Relaxed surfaces of Be3AsN (Pm-3m)

Miller indices refer to the conventional cell with roughly a = 3.7 Å. A slab's termination, or an adsorbate's site, needn't be the most stable one. Unless it was free, the lattice is the bulk crystal's, which may come from another functional.

A (210) slab (7 As, 21 Be and 7 N atoms), relaxed in r2SCAN with the first 15 atoms held:
35
Lattice="3.6021 0 0 0 8.0545 0 0 0 24.3509" pbc="T T F"
Be 1.801 2.416 10.162
As 0 6.444 10.162
Be 0 0.805 10.967
N 1.801 0.805 10.967
Be 1.801 4.833 10.967
As 0 3.222 11.773
Be 1.801 7.249 11.773
Be 1.801 1.611 12.578
Be 0 5.638 12.578
N 1.801 5.638 12.578
As 0 0 13.384
Be 1.801 4.027 13.384
Be 0 2.416 14.189
N 1.801 2.416 14.189
Be 1.801 6.444 14.189
As 0 4.923 6.636
Be 1.801 6.075 7.007
Be 1.801 0.941 7.609
N 1.801 7.429 7.844
Be 1.801 3.79 7.897
Be 0 6.98 7.915
As 0 1.942 8.207
Be 0 4.247 9.164
N 1.801 3.998 9.517
Be 1.801 7.678 9.544
Be 1.801 0.911 14.851
As 0 5.331 15.256
Be 0 7.617 15.754
N 1.801 8.016 16.246
Be 1.801 6.285 16.644
Be 1.801 1.261 17.287
Be 0 4.858 17.57
N 1.801 5.145 17.771
Be 1.801 3.594 17.988
As 0 2.286 18.089
